Relaxed structures from a DFT study of the aqueous cleavage of the Ge-Ge bond of GeH(GeH3)F-GeH3 (a cluster model of germanium) by water; 3 further explicit waters

They can include metastable forms and fragments. Learned potentials proposed many of the starting structures.

The reactants' complex (1 F, 3 Ge, 15 H and 4 O atoms, singlet), relaxed in B3LYP-D4 in a continuum of water:
23
pbc="F F F"
F 0.957 2.446 -0.227
Ge -0.076 1.915 -1.658
Ge -2.369 2.32 -0.918
Ge 0.615 -0.388 -2.085
O 2.442 -1.673 1.09
O -1.254 -0.7 1.822
O 0.059 -3.05 1.278
O 1.121 0.643 1.868
H 0.406 2.914 -2.733
H -3.279 2.405 -2.157
H -2.844 1.164 -0.02
H -2.433 3.642 -0.133
H 0.287 -0.73 -3.551
H 2.131 -0.523 -1.852
H -0.144 -1.343 -1.152
H 2.659 -1.61 0.147
H 1.634 -2.242 1.126
H -1.777 -0.364 1.078
H -0.437 -0.136 1.835
H 0.001 -3.61 2.067
H -0.5 -2.257 1.482
H 1.674 -0.113 1.558
H 1.127 1.289 1.134

The products' complex (1 F, 3 Ge, 15 H and 4 O atoms, singlet), relaxed in B3LYP-D4 in a continuum of water:
23
pbc="F F F"
F -1.772 1.051 2.092
Ge -1.48 1.161 0.282
Ge -1.492 -1.158 -0.489
Ge 0.395 1.212 -3.373
O 0.083 2.023 0.218
O 1.836 -1.529 2.029
O 2.206 0.344 0.078
O -0.574 -1.129 3.274
H -2.544 2.186 -0.136
H -2.414 -1.945 0.456
H -0.064 -1.714 -0.442
H -2.042 -1.186 -1.922
H 1.349 2.361 -3.007
H 0.374 1.029 -4.902
H -1.024 1.542 -2.878
H 0.877 -0.09 -2.711
H 0.861 1.404 0.184
H 0.962 -1.394 2.473
H 1.788 -2.419 1.648
H 2.084 -0.102 -0.774
H 2.071 -0.363 0.76
H -0.461 -0.952 4.221
H -1.019 -0.332 2.918

An intermediate (1 F, 3 Ge, 15 H and 4 O atoms, singlet), relaxed in B3LYP-D4 in a continuum of water:
23
pbc="F F F"
F 0.576 2.232 1.002
Ge -0.506 0.684 0.778
Ge -2.489 1.341 2.032
Ge -0.62 0.695 -1.658
O -1.672 -1.54 0.59
O 2.776 1.525 -0.435
O 0.486 -2.881 -0.363
O 2.692 -1.244 -0.544
H 0.476 -0.274 1.469
H -2.568 0.57 3.365
H -2.449 2.853 2.326
H -3.745 1.023 1.198
H -0.254 2.101 -2.176
H 0.339 -0.334 -2.282
H -2.06 0.361 -2.097
H -2.377 -1.54 -0.076
H -0.94 -2.086 0.201
H 2.025 1.887 0.086
H 2.652 1.884 -1.327
H 1.247 -2.252 -0.434
H 0.367 -3.229 -1.26
H 3.363 -1.52 0.097
H 2.681 -0.257 -0.491

An intermediate (1 F, 3 Ge, 15 H and 4 O atoms, singlet), relaxed in B3LYP-D4 in a continuum of water:
23
pbc="F F F"
F -1.984 -0.741 1.233
Ge -0.356 -1.345 1.8
Ge 0.407 -2.924 0.105
Ge 2.174 0.672 -1.464
O -0.749 2.496 1.277
O -0.727 2.001 -1.246
O -2.338 -0.009 -1.376
O 0.605 0.188 1.836
H -0.657 -1.674 3.268
H 0.269 -2.228 -1.254
H -0.494 -4.165 0.191
H 1.868 -3.278 0.411
H 3.554 1.458 -1.571
H 2.599 -0.562 -2.369
H 2.527 -0.046 -0.074
H -0.742 2.266 -0.252
H -0.257 1.697 1.597
H -1.39 1.225 -1.343
H 0.23 1.589 -1.408
H -3.262 0.239 -1.536
H -2.311 -0.34 -0.452
H -0.208 3.258 1.535
H 1.243 0.221 1.092

A reactant or product on its own (1 F, 2 Ge, 5 H and 1 O atoms, singlet), relaxed in B3LYP-D4 in a continuum of water:
9
pbc="F F F"
O 0.724 2.077 0.105
Ge -0.568 0.848 -0.182
F -0.782 0.913 -1.98
Ge 0.112 -1.432 0.349
H 1.615 1.703 0.009
H -1.845 1.518 0.343
H 0.355 -1.517 1.863
H -1.015 -2.384 -0.078
H 1.403 -1.727 -0.43
